Relaxed structures from a DFT study of Bi in place of Pb at the head-to-tail 90° domain wall on (101) in tetragonal PbTiO3

They can include metastable forms and reference structures, such as a clean host or a free molecule. Learned potentials proposed many of the starting structures, and made any amorphous part.

The defect with the wall at one place (BiO156Pb51Ti52, charge +1), relaxed in r2SCAN+rVV10 with forces of up to 0.13 eV/Å left:
260
Lattice="5.7218 7.7498 0 -5.7218 7.7498 0 2.6089 -0.0001 37.0891" pbc="T T T"
O 1.322 1.938 0.404
O 1.322 5.813 0.404
O 1.322 9.688 0.404
O 1.322 13.563 0.404
O -1.53 5.813 0.463
O 4.192 5.813 0.463
O -1.53 9.688 0.463
O 4.192 9.688 0.463
O -0.081 3.876 1.829
O -0.081 7.75 1.829
O 5.641 7.751 1.829
O -0.081 11.625 1.829
Ti -0.267 1.938 2.087
Ti -0.267 5.813 2.086
Ti -0.267 9.688 2.086
Ti -0.267 13.563 2.087
Pb 2.5 3.876 2.214
Pb -3.222 7.751 2.214
Pb 2.499 7.751 2.214
Pb 2.5 11.626 2.214
O 1.27 1.938 3.265
O -1.591 5.813 3.279
O 1.27 5.813 3.265
O 4.131 5.813 3.279
O -1.591 9.688 3.279
O 1.27 9.688 3.265
O 4.131 9.688 3.279
O 1.27 13.563 3.265
O 2.587 3.876 4.682
O -3.134 7.751 4.682
O 2.588 7.751 4.682
O 2.587 11.626 4.682
Ti -3.386 5.813 4.946
Ti 2.335 5.813 4.945
Ti -3.387 9.688 4.946
Ti 2.336 9.688 4.945
Pb -0.641 3.876 5.052
Pb -0.641 7.751 5.052
Pb 5.081 7.751 5.053
Pb -0.641 11.626 5.052
O 1.029 1.938 6.13
O -1.825 5.813 6.122
O 1.029 5.813 6.129
O 3.897 5.813 6.122
O -1.825 9.688 6.122
O 1.029 9.688 6.129
O 3.897 9.688 6.122
O 1.029 13.563 6.129
O -0.518 3.876 7.547
O -0.518 7.751 7.547
O 5.203 7.751 7.548
O -0.518 11.625 7.547
Ti -0.782 1.939 7.798
Ti -0.782 5.813 7.798
Ti -0.782 9.688 7.798
Ti -0.782 13.563 7.798
Pb 1.961 3.875 7.912
Pb -3.761 7.751 7.914
Pb 1.961 7.751 7.911
Pb 1.961 11.627 7.912
O 0.789 1.938 8.978
O -2.082 5.813 8.989
O 0.79 5.813 8.977
O 3.639 5.813 8.989
O -2.082 9.688 8.989
O 0.79 9.688 8.977
O 3.639 9.688 8.989
O 0.789 13.563 8.978
O 2.092 3.875 10.407
O -3.631 7.751 10.406
O 2.093 7.751 10.405
O 2.092 11.626 10.406
Ti 1.825 1.938 10.655
Ti 1.826 5.814 10.651
Ti 1.826 9.688 10.651
Ti 1.825 13.563 10.655
Pb -1.154 3.879 10.76
Pb -1.155 7.751 10.763
Pb 4.568 7.751 10.757
Pb -1.154 11.622 10.76
O 0.525 1.937 11.847
O -2.322 5.815 11.835
O 0.528 5.814 11.845
O 3.4 5.813 11.832
O -2.322 9.687 11.835
O 0.528 9.687 11.845
O 3.4 9.689 11.832
O 0.525 13.564 11.847
O -1.018 3.877 13.261
O -1.016 7.751 13.265
O 4.702 7.751 13.263
O -1.018 11.625 13.262
Ti -1.281 5.812 13.508
Ti 4.44 5.813 13.497
Ti -1.281 9.689 13.508
Ti 4.44 9.688 13.497
Pb 1.458 3.883 13.611
Pb -4.263 7.751 13.608
Pb 1.454 7.751 13.611
Pb 1.458 11.619 13.611
O 0.289 1.94 14.689
O -2.583 5.815 14.702
O 0.294 5.811 14.689
O 3.14 5.8 14.697
O -2.584 9.687 14.702
O 0.294 9.691 14.689
O 3.141 9.702 14.697
O 0.288 13.561 14.689
O 1.601 3.867 16.119
O -4.131 7.751 16.107
O 1.605 7.751 16.116
O 1.601 11.635 16.118
Ti 1.341 1.936 16.347
Ti 1.341 13.565 16.347
Pb -1.631 3.849 16.433
Ti 1.36 5.818 16.364
Pb -1.618 7.75 16.433
Ti 1.36 9.683 16.364
Pb -1.631 11.652 16.433
Pb 4.089 7.75 16.453
O 0.028 1.944 17.543
O 2.923 5.791 17.522
O 2.923 9.711 17.523
O 0.028 13.558 17.543
O -2.807 5.843 17.551
O 0.047 5.825 17.557
O -2.807 9.659 17.551
O 0.047 9.677 17.556
O -1.386 7.751 18.928
O 4.215 7.751 18.921
O -1.489 3.891 18.968
O -1.489 11.611 18.968
Ti -1.697 5.774 19.166
Ti 4.063 5.834 19.21
Ti -1.697 9.726 19.166
Ti 4.063 9.667 19.21
Pb 1.112 3.887 19.276
Pb 6.818 7.75 19.29
Pb 1.112 11.613 19.275
Bi 0.889 7.75 19.438
O 5.549 5.827 20.349
O -0.11 5.899 20.3
O -0.11 9.603 20.299
O 5.55 9.674 20.348
O 2.687 1.928 20.387
O 2.666 5.832 20.373
O 2.667 9.671 20.374
O 2.686 13.573 20.387
O 1.237 7.751 21.682
O 1.238 3.883 21.751
O 6.971 7.75 21.775
O 1.238 11.618 21.751
Ti 1.462 1.932 22.031
Ti 1.465 5.787 22.037
Ti 1.465 9.713 22.038
Ti 1.462 13.568 22.031
Pb -1.277 3.858 22.185
Pb 4.445 7.75 22.167
Pb -1.334 7.75 22.218
Pb -1.277 11.642 22.185
O 2.768 1.939 23.218
O -0.083 5.829 23.2
O 2.777 5.817 23.213
O 5.634 5.803 23.202
O -0.083 9.672 23.2
O 2.777 9.684 23.214
O 5.634 9.698 23.202
O 2.768 13.562 23.218
O 4.333 3.874 24.622
O -1.4 7.75 24.634
O 4.338 7.75 24.631
O 4.333 11.627 24.622
Ti -1.139 5.809 24.917
Ti 4.582 5.816 24.916
Ti -1.139 9.691 24.917
Ti 4.582 9.684 24.916
Pb 1.84 3.869 25.043
Pb -3.888 7.75 25.047
Pb 1.84 7.75 25.045
Pb 1.84 11.631 25.043
O 3.025 1.942 26.078
O 0.173 5.813 26.081
O 3.024 5.811 26.075
O 5.895 5.811 26.082
O 0.173 9.688 26.081
O 3.024 9.69 26.075
O 5.895 9.69 26.081
O 3.025 13.559 26.078
O 1.718 3.876 27.503
O 1.72 7.75 27.496
O 7.442 7.75 27.502
O 1.718 11.625 27.503
Ti 1.965 1.938 27.783
Ti 1.964 5.812 27.78
Ti 1.964 9.688 27.78
Ti 1.965 13.562 27.783
Pb -0.782 3.874 27.911
Pb -0.782 7.75 27.91
Pb 4.939 7.75 27.912
Pb -0.782 11.626 27.911
O 0.404 5.815 28.942
O 6.125 5.813 28.944
O 0.404 9.686 28.942
O 6.125 9.687 28.944
O 3.277 1.938 28.953
O 3.277 5.814 28.95
O 3.277 9.687 28.95
O 3.277 13.562 28.953
O 4.82 3.875 30.367
O -0.903 7.75 30.368
O 4.819 7.75 30.368
O 4.82 11.625 30.367
Ti -0.658 5.813 30.644
Ti 5.064 5.813 30.645
Ti -0.658 9.688 30.644
Ti 5.064 9.688 30.645
Pb 2.319 3.876 30.767
Pb -3.402 7.75 30.767
Pb 2.319 7.75 30.767
Pb 2.319 11.625 30.767
O 3.502 1.938 31.809
O 0.656 5.813 31.815
O 3.502 5.812 31.808
O 6.378 5.813 31.815
O 0.656 9.688 31.815
O 3.502 9.688 31.808
O 6.378 9.688 31.815
O 3.502 13.562 31.809
O 2.193 3.875 33.232
O 2.193 7.75 33.231
O 7.915 7.75 33.232
O 2.193 11.625 33.232
Ti 2.429 1.938 33.504
Ti 2.429 5.813 33.504
Ti 2.429 9.688 33.504
Ti 2.429 13.563 33.504
Pb -0.308 3.876 33.618
Pb -0.308 7.75 33.618
Pb 5.414 7.75 33.618
Pb -0.308 11.625 33.618
O 3.746 1.938 34.683
O 0.87 5.813 34.666
O 3.746 5.813 34.683
O 6.592 5.813 34.666
O 0.87 9.687 34.666
O 3.746 9.688 34.683
O 6.592 9.688 34.666
O 3.746 13.563 34.683
O 5.266 3.875 36.076
O -0.456 7.75 36.076
O 5.266 7.75 36.077
O 5.266 11.625 36.076
Pb 2.699 3.876 36.445
Ti -0.28 5.813 36.359
Ti 5.442 5.813 36.359
Pb -3.023 7.75 36.445
Pb 2.699 7.75 36.445
Ti -0.28 9.688 36.359
Ti 5.442 9.688 36.359
Pb 2.699 11.625 36.445

The defect with the wall at one place (BiO156Pb51Ti52, charge +1), relaxed in r2SCAN+rVV10:
260
Lattice="5.7218 7.7498 0 -5.7218 7.7498 0 2.3966 -0.0001 37.0891" pbc="T T T"
O 1.129 1.938 0.402
O 1.129 5.812 0.402
O 1.129 9.688 0.402
O 1.129 13.562 0.402
O -1.722 5.812 0.46
O 4 5.812 0.46
O -1.722 9.687 0.46
O 4 9.688 0.46
O -0.272 3.875 1.827
O -0.271 7.75 1.827
O 5.45 7.75 1.827
O -0.272 11.625 1.827
Ti -0.459 1.938 2.086
Ti -0.459 5.813 2.086
Ti -0.459 9.688 2.086
Ti -0.459 13.562 2.086
Pb 2.305 3.875 2.215
Pb -3.417 7.75 2.215
Pb 2.305 7.75 2.215
Pb 2.305 11.625 2.215
O 1.079 1.938 3.264
O -1.781 5.813 3.278
O 1.079 5.813 3.263
O 3.94 5.813 3.278
O -1.782 9.687 3.278
O 1.079 9.688 3.263
O 3.94 9.688 3.278
O 1.079 13.563 3.263
O 2.397 3.875 4.681
O -3.325 7.75 4.681
O 2.397 7.75 4.681
O 2.397 11.625 4.681
Ti -3.576 5.813 4.946
Ti 2.146 5.813 4.946
Ti -3.576 9.688 4.946
Ti 2.145 9.688 4.946
Pb -0.832 3.875 5.053
Pb -0.832 7.75 5.053
Pb 4.89 7.75 5.054
Pb -0.832 11.625 5.053
O 0.839 1.938 6.128
O -2.016 5.813 6.121
O 0.839 5.813 6.128
O 3.706 5.813 6.121
O -2.016 9.688 6.121
O 0.839 9.688 6.128
O 3.706 9.688 6.121
O 0.839 13.563 6.128
O -0.708 3.876 7.546
O -0.708 7.75 7.546
O 5.013 7.75 7.547
O -0.708 11.625 7.546
Ti -0.972 5.813 7.799
Ti 4.75 5.813 7.8
Ti -0.972 9.688 7.799
Ti 4.75 9.688 7.8
Pb 1.771 3.875 7.913
Pb -3.951 7.75 7.914
Pb 1.771 7.75 7.912
Pb 1.771 11.626 7.913
O 0.6 1.938 8.977
O -2.272 5.813 8.989
O 0.6 5.813 8.977
O 3.45 5.813 8.989
O -2.272 9.688 8.989
O 0.6 9.688 8.977
O 3.45 9.688 8.989
O 0.6 13.563 8.977
O 1.903 3.875 10.406
O -3.82 7.751 10.405
O 1.904 7.751 10.405
O 1.903 11.626 10.406
Ti 1.637 1.939 10.655
Ti 1.637 5.814 10.652
Ti 1.637 9.688 10.652
Ti 1.637 13.563 10.655
Pb -1.343 3.879 10.762
Pb -1.344 7.751 10.765
Pb 4.379 7.751 10.759
Pb -1.343 11.622 10.762
O 0.335 1.938 11.844
O -2.512 5.815 11.836
O 0.338 5.815 11.845
O 3.21 5.812 11.833
O -2.512 9.687 11.836
O 0.338 9.687 11.844
O 3.21 9.689 11.833
O 0.335 13.564 11.844
O -1.203 3.878 13.261
O -1.203 7.751 13.265
O 4.516 7.751 13.262
O -1.204 11.624 13.261
Ti -1.47 5.813 13.508
Ti 4.252 5.813 13.498
Ti -1.47 9.689 13.508
Ti 4.252 9.689 13.498
Pb 1.271 3.884 13.613
Pb -4.45 7.751 13.606
Pb 1.267 7.751 13.614
Pb 1.271 11.618 13.613
O 0.105 1.942 14.682
O -2.767 5.813 14.704
O 0.108 5.814 14.69
O 2.959 5.801 14.701
O -2.767 9.689 14.704
O 0.108 9.688 14.69
O 2.959 9.702 14.701
O 0.105 13.56 14.682
O 1.415 3.872 16.12
O -4.315 7.751 16.104
O 1.424 7.751 16.115
O 1.415 11.631 16.12
Ti 1.14 1.937 16.344
Ti 1.14 13.566 16.344
Pb 3.88 3.901 16.445
Ti 1.155 5.821 16.366
Pb -1.827 7.751 16.443
Ti 1.155 9.682 16.366
Pb 3.881 11.602 16.445
Pb 3.886 7.751 16.464
O -0.163 1.944 17.535
O 2.73 5.796 17.535
O 2.73 9.708 17.535
O -0.164 13.559 17.535
O -3.005 5.839 17.553
O -0.144 5.84 17.558
O -3.005 9.664 17.553
O -0.144 9.664 17.558
O 4.005 7.751 18.946
O 4.025 3.863 18.985
O -1.616 7.751 18.957
O 4.026 11.64 18.985
Ti -1.973 5.778 19.191
Ti 3.782 5.83 19.229
Ti -1.973 9.724 19.191
Ti 3.782 9.673 19.229
Pb 0.804 3.874 19.289
Pb 6.511 7.751 19.301
Pb 0.803 11.628 19.289
Bi 0.622 7.751 19.454
O -0.341 5.895 20.323
O -0.341 9.608 20.323
O 2.452 1.938 20.409
O 2.438 5.831 20.401
O 5.33 5.826 20.362
O 2.439 9.672 20.402
O 5.33 9.678 20.362
O 2.451 13.565 20.409
O 0.969 7.752 21.693
O 0.94 3.888 21.759
O 6.69 7.751 21.782
O 0.94 11.615 21.759
Ti 1.005 1.932 22.039
Ti 1.005 13.569 22.039
Ti 1.019 5.784 22.056
Ti 1.019 9.718 22.056
Pb 3.908 3.883 22.192
Pb 3.901 7.75 22.175
Pb -1.876 7.75 22.202
Pb 3.908 11.617 22.192
O 2.401 1.947 23.2
O -0.46 5.827 23.212
O 2.411 5.821 23.206
O 5.258 5.808 23.215
O -0.46 9.676 23.212
O 2.411 9.682 23.207
O 5.258 9.695 23.215
O 2.401 13.556 23.2
O 3.907 3.875 24.611
O -1.83 7.751 24.616
O 3.911 7.751 24.619
O 3.907 11.627 24.611
Ti -1.595 5.812 24.905
Ti 4.127 5.816 24.907
Ti -1.595 9.688 24.905
Ti 4.127 9.685 24.907
Pb 1.373 3.865 25.037
Pb 1.372 7.75 25.04
Pb 7.089 7.75 25.037
Pb 1.373 11.634 25.037
O 2.582 1.941 26.067
O -0.275 5.816 26.071
O 2.583 5.812 26.067
O 5.449 5.811 26.073
O -0.275 9.685 26.072
O 2.583 9.689 26.067
O 5.449 9.69 26.073
O 2.582 13.56 26.067
O 1.275 3.876 27.49
O 1.277 7.75 27.485
O 6.999 7.75 27.488
O 1.275 11.625 27.49
Ti 1.521 1.937 27.774
Ti 1.521 5.811 27.773
Ti 1.521 9.688 27.773
Ti 1.52 13.563 27.774
Pb 4.494 3.875 27.903
Pb -1.228 7.75 27.903
Pb 4.493 7.75 27.904
Pb 4.494 11.625 27.903
O 2.836 1.938 28.941
O -0.036 5.814 28.934
O 2.835 5.813 28.941
O 5.686 5.813 28.934
O -0.036 9.686 28.934
O 2.835 9.687 28.941
O 5.686 9.687 28.934
O 2.835 13.562 28.941
O 4.388 3.875 30.359
O -1.335 7.75 30.36
O 4.387 7.75 30.36
O 4.388 11.625 30.359
Ti -1.087 5.813 30.639
Ti 4.634 5.812 30.639
Ti -1.087 9.687 30.639
Ti 4.634 9.687 30.639
Pb 1.889 3.875 30.764
Pb 1.889 7.75 30.764
Pb 7.611 7.75 30.764
Pb 1.889 11.625 30.764
O 3.075 1.938 31.802
O 0.228 5.812 31.808
O 3.075 5.812 31.802
O 5.95 5.812 31.808
O 0.228 9.687 31.807
O 3.075 9.688 31.802
O 5.95 9.687 31.808
O 3.074 13.562 31.802
O 1.774 3.875 33.227
O 1.775 7.75 33.227
O 7.496 7.75 33.227
O 1.774 11.625 33.227
Ti 2.013 1.937 33.502
Ti 2.013 5.812 33.502
Ti 2.013 9.687 33.502
Ti 2.013 13.562 33.502
Pb 4.996 3.875 33.617
Pb -0.725 7.75 33.617
Pb 4.996 7.75 33.617
Pb 4.997 11.625 33.617
O 3.333 1.937 34.678
O 0.456 5.812 34.663
O 3.333 5.812 34.678
O 6.178 5.812 34.663
O 0.456 9.687 34.663
O 3.332 9.687 34.678
O 6.178 9.687 34.663
O 3.332 13.562 34.678
O 4.859 3.875 36.074
O -0.863 7.75 36.074
O 4.858 7.75 36.074
O 4.859 11.625 36.074
Pb 2.289 3.875 36.445
Ti -0.687 5.812 36.358
Ti 5.035 5.812 36.358
Pb 2.289 7.75 36.445
Pb 8.011 7.75 36.445
Ti -0.687 9.687 36.358
Ti 5.035 9.687 36.358
Pb 2.289 11.625 36.445

The defect with the wall at one place (BiO156Pb51Ti52, charge +1), relaxed in r2SCAN+rVV10:
260
Lattice="5.7218 7.7498 0 -5.7218 7.7498 0 2.1353 -0.0001 37.0891" pbc="T T T"
O 1.116 1.938 0.402
O 1.115 5.813 0.403
O 1.116 9.688 0.403
O 1.116 13.563 0.402
O -1.735 5.813 0.46
O 3.986 5.813 0.46
O -1.735 9.688 0.46
O 3.986 9.688 0.46
O -0.284 3.876 1.827
O -0.284 7.751 1.827
O 5.437 7.751 1.827
O -0.284 11.625 1.827
Ti -0.473 1.938 2.084
Ti -0.473 5.813 2.084
Ti -0.473 9.688 2.084
Ti -0.473 13.563 2.084
Pb 2.29 3.876 2.212
Pb -3.432 7.751 2.212
Pb 2.29 7.751 2.212
Pb 2.29 11.626 2.212
O 1.066 1.938 3.263
O -1.794 5.813 3.277
O 1.066 5.813 3.263
O 3.927 5.813 3.277
O -1.794 9.688 3.277
O 1.066 9.688 3.263
O 3.927 9.688 3.277
O 1.066 13.563 3.263
O 2.386 3.876 4.68
O -3.336 7.751 4.68
O 2.386 7.751 4.68
O 2.386 11.626 4.68
Ti -3.587 5.813 4.943
Ti 2.135 5.813 4.943
Ti -3.587 9.688 4.943
Ti 2.135 9.688 4.943
Pb -0.843 3.876 5.049
Pb -0.843 7.75 5.049
Pb 4.879 7.751 5.05
Pb -0.843 11.625 5.049
O 0.829 1.938 6.127
O -2.025 5.813 6.12
O 0.829 5.813 6.127
O 3.697 5.813 6.12
O -2.025 9.688 6.12
O 0.829 9.688 6.127
O 3.697 9.688 6.12
O 0.829 13.563 6.127
O -0.713 3.876 7.544
O -0.713 7.75 7.544
O 5.009 7.75 7.545
O -0.713 11.625 7.544
Ti -0.975 1.938 7.795
Ti -0.975 5.813 7.795
Ti -0.975 9.688 7.795
Ti -0.975 13.563 7.795
Pb 1.767 3.875 7.908
Pb -3.954 7.75 7.909
Pb 1.767 7.75 7.907
Pb 1.767 11.626 7.908
O 0.597 1.938 8.974
O -2.275 5.813 8.986
O 0.597 5.813 8.975
O 3.447 5.813 8.986
O -2.275 9.688 8.986
O 0.597 9.688 8.975
O 3.447 9.688 8.986
O 0.597 13.563 8.974
O 1.906 3.875 10.401
O -3.817 7.75 10.401
O 1.908 7.75 10.4
O 1.906 11.626 10.401
Ti 1.642 1.938 10.649
Ti 1.642 5.813 10.647
Ti 1.642 9.688 10.647
Ti 1.642 13.562 10.649
Pb -1.337 3.878 10.754
Pb -1.338 7.75 10.757
Pb 4.385 7.75 10.751
Pb -1.337 11.622 10.754
O 0.342 1.938 11.84
O -2.505 5.815 11.83
O 0.345 5.815 11.842
O 3.218 5.812 11.827
O -2.505 9.686 11.83
O 0.346 9.686 11.842
O 3.218 9.689 11.827
O 0.342 13.563 11.84
O -1.19 3.878 13.254
O -1.191 7.75 13.259
O 4.529 7.75 13.256
O -1.191 11.623 13.254
Ti -1.456 5.812 13.498
Ti 4.267 5.813 13.489
Ti -1.456 9.689 13.498
Ti 4.267 9.688 13.489
Pb 1.285 3.884 13.607
Pb -4.436 7.75 13.6
Pb 1.282 7.75 13.608
Pb 1.285 11.617 13.607
O 0.119 1.943 14.677
O -2.753 5.812 14.695
O 0.119 5.814 14.688
O 2.976 5.801 14.693
O -2.753 9.689 14.695
O 0.119 9.687 14.688
O 2.976 9.7 14.693
O 0.119 13.558 14.677
O 1.434 3.874 16.114
O -4.296 7.75 16.095
O 1.442 7.75 16.108
O 1.434 11.627 16.114
Ti 1.156 1.936 16.337
Ti 1.156 13.564 16.337
Pb -1.825 3.852 16.435
Ti 1.166 5.821 16.36
Pb -1.812 7.75 16.433
Ti 1.166 9.68 16.36
Pb -1.825 11.649 16.435
Pb 3.907 7.75 16.452
O -0.139 1.943 17.533
O -2.983 5.837 17.536
O 2.751 5.799 17.523
O -2.983 9.663 17.536
O 2.751 9.702 17.523
O -0.139 13.558 17.533
O -0.121 5.841 17.563
O -0.121 9.66 17.563
O 4.028 7.75 18.943
O -1.684 3.884 18.982
O -1.603 7.75 18.961
O -1.684 11.617 18.982
Ti -1.975 5.778 19.178
Ti 3.769 5.829 19.212
Ti -1.975 9.723 19.178
Ti 3.769 9.672 19.212
Pb 0.791 3.865 19.3
Pb 6.502 7.75 19.313
Pb 0.791 11.635 19.3
Bi 0.62 7.75 19.471
O -0.34 5.888 20.34
O -0.34 9.613 20.34
O 2.461 1.938 20.384
O 2.44 5.844 20.375
O 5.337 5.823 20.377
O 2.44 9.657 20.375
O 5.337 9.678 20.377
O 2.461 13.563 20.384
O 0.928 7.75 21.711
O 0.902 3.888 21.773
O 6.649 7.75 21.799
O 0.902 11.613 21.773
Ti 0.743 1.931 22.069
Ti 0.77 5.778 22.091
Ti 0.77 9.723 22.091
Ti 0.743 13.57 22.069
Pb 3.517 3.862 22.182
Pb -2.238 7.751 22.173
Pb 3.522 7.751 22.165
Pb 3.517 11.639 22.182
O 2.258 1.955 23.192
O -0.616 5.811 23.248
O 2.258 5.831 23.205
O -0.616 9.69 23.248
O 2.258 9.67 23.205
O 2.258 13.546 23.192
O 5.107 5.811 23.256
O 5.107 9.69 23.256
O 3.665 3.878 24.62
O -2.065 7.75 24.619
O 3.675 7.75 24.631
O 3.665 11.623 24.62
Ti -1.88 5.814 24.902
Ti 3.845 5.816 24.909
Ti -1.88 9.687 24.902
Ti 3.845 9.685 24.909
Pb 6.793 7.751 25.047
Pb 1.074 3.865 25.053
Pb 1.074 7.751 25.055
Pb 1.074 11.636 25.053
O 2.314 1.94 26.071
O -0.547 5.816 26.075
O 2.316 5.814 26.074
O 5.18 5.81 26.082
O -0.547 9.685 26.075
O 2.316 9.687 26.074
O 5.18 9.691 26.082
O 2.314 13.561 26.071
O 1.001 3.876 27.49
O 1.001 7.751 27.486
O 6.724 7.75 27.488
O 1.002 11.625 27.49
Ti 1.24 1.937 27.776
Ti 1.242 5.812 27.776
Ti 1.242 9.689 27.776
Ti 1.24 13.564 27.776
Pb 4.214 3.874 27.898
Pb -1.508 7.751 27.897
Pb 4.213 7.751 27.899
Pb 4.214 11.627 27.898
O 2.558 1.938 28.942
O -0.311 5.814 28.936
O 2.558 5.814 28.943
O 5.411 5.813 28.938
O -0.311 9.687 28.936
O 2.558 9.687 28.943
O 5.411 9.688 28.938
O 2.558 13.563 28.942
O 4.111 3.875 30.361
O -1.611 7.751 30.362
O 4.111 7.751 30.362
O 4.111 11.626 30.361
Ti -1.362 5.813 30.639
Ti 4.359 5.813 30.64
Ti -1.362 9.688 30.639
Ti 4.359 9.688 30.64
Pb 1.615 3.875 30.764
Pb 1.615 7.751 30.764
Pb 7.337 7.751 30.764
Pb 1.615 11.626 30.764
O 2.799 1.938 31.803
O -0.047 5.813 31.809
O 2.799 5.813 31.803
O 5.674 5.813 31.81
O -0.047 9.688 31.809
O 2.799 9.688 31.803
O 5.674 9.688 31.81
O 2.799 13.563 31.803
O 1.499 3.876 33.229
O 1.5 7.75 33.228
O 7.221 7.75 33.229
O 1.499 11.625 33.229
Ti 1.739 1.938 33.502
Ti 1.739 5.813 33.502
Ti 1.739 9.688 33.502
Ti 1.739 13.563 33.502
Pb 4.723 3.876 33.615
Pb -0.999 7.75 33.615
Pb 4.723 7.751 33.615
Pb 4.723 11.626 33.615
O 3.058 1.938 34.679
O 0.181 5.813 34.663
O 3.058 5.813 34.679
O 5.903 5.813 34.663
O 0.181 9.688 34.663
O 3.058 9.688 34.679
O 5.903 9.688 34.663
O 3.058 13.563 34.679
O 4.584 3.876 36.075
O -1.138 7.75 36.075
O 4.584 7.75 36.075
O 4.584 11.625 36.075
Pb 2.015 3.876 36.443
Ti -0.962 5.813 36.358
Ti 4.76 5.813 36.358
Pb 2.015 7.751 36.443
Pb 7.737 7.751 36.443
Ti -0.962 9.688 36.358
Ti 4.76 9.688 36.358
Pb 2.015 11.625 36.443
